Relaxed structures: Fm-3m CeO2(110) on Fd-3m Si(110)

1 cell of CeO2(110) on 1 of Si(110), with [1-10] along [1-10]; the film is strained by +0.2% and +0.2% in the plane and +0.0% along its normal. The learned potential PET-MAD placed the film on the substrate, for up to three pairs of terminations. DFT then relaxed up to 6 Å on each side of the interface, with the rest of the substrate held and the rest of the film rigid, and the same atoms of each slab alone.

The interface (10 Ce, 2 H, 20 O and 24 Si atoms), relaxed in r2SCAN+rVV10:
56
Lattice="3.8403 0 0 0 5.431 0 0 0 56" pbc="T T F"
H 0.008 2.223 7.099
H 1.932 4.58 7.099
Si 1.927 0.02 8.314
Si 0.008 1.355 8.315
Si 0.006 2.723 10.215
Si 1.927 4.077 10.213
Si 1.922 0.004 12.129
Si 0.004 1.359 12.127
Si 0 2.716 14.042
Si 1.92 4.073 14.042
Si 1.92 0 15.962
Si 0 1.358 15.962
Si 0 2.716 17.882
Si 1.92 4.073 17.882
Si 1.92 0 19.802
Si 0 1.358 19.802
Si 0 2.716 21.722
Si 1.92 4.073 21.722
Si 1.92 0 23.642
Si 0 1.358 23.642
Si 3.84 2.72 25.55
Si 1.92 4.081 25.594
Si 3.839 1.362 27.47
Si 1.919 5.426 27.539
Si 3.838 2.728 29.344
Si 1.918 4.032 29.489
O 1.918 4.886 30.916
Ce 3.839 0.783 31.71
O 1.918 1.956 31.859
O 3.838 4.736 33.367
Ce 1.918 3.301 33.61
O 3.838 2.025 33.662
O 1.918 4.68 35.449
Ce 3.838 0.623 35.525
O 1.918 1.966 35.508
O 3.838 1.966 37.419
Ce 1.918 3.324 37.419
O 3.838 4.682 37.419
Ce 3.838 0.609 39.337
O 1.918 1.966 39.337
O 1.918 4.682 39.337
O 3.838 1.966 41.254
Ce 1.918 3.324 41.254
O 3.838 4.682 41.254
Ce 3.838 0.609 43.171
O 1.918 1.966 43.171
O 1.918 4.682 43.171
Ce 1.919 3.323 45.03
O 3.839 1.965 45.076
O 3.837 4.675 45.078
O 1.919 1.97 46.99
O 1.917 4.673 46.991
Ce 3.838 0.604 47.103
Ce 1.923 3.317 48.732
O 0.002 2.022 48.859
O 3.834 4.596 48.857

The strained slab of Fm-3m CeO2(110) alone (10 Ce and 20 O atoms), relaxed in r2SCAN+rVV10:
30
Lattice="3.8403 0 0 0 5.431 0 0 0 30.24" pbc="T T F"
O 1.914 1.879 6.539
O 1.916 4.736 6.542
Ce 0.007 0.596 6.671
Ce 1.916 3.312 8.327
O 3.838 1.948 8.418
O 3.838 4.678 8.419
O 1.917 1.951 10.333
O 1.918 4.671 10.333
Ce 3.838 0.597 10.367
O 3.838 1.955 12.245
Ce 1.918 3.313 12.245
O 3.838 4.67 12.245
Ce 3.838 0.597 14.163
O 1.918 1.955 14.163
O 1.918 4.67 14.163
O 3.838 1.955 16.08
Ce 1.918 3.313 16.08
O 3.838 4.67 16.08
Ce 3.838 0.597 17.997
O 1.918 1.955 17.997
O 1.918 4.67 17.997
O 3.838 1.954 19.902
Ce 1.919 3.312 19.856
O 3.837 4.663 19.904
O 1.919 1.958 21.816
O 1.917 4.661 21.817
Ce 3.838 0.593 21.929
Ce 1.923 3.306 23.558
O 0.002 2.011 23.685
O 3.834 4.585 23.683
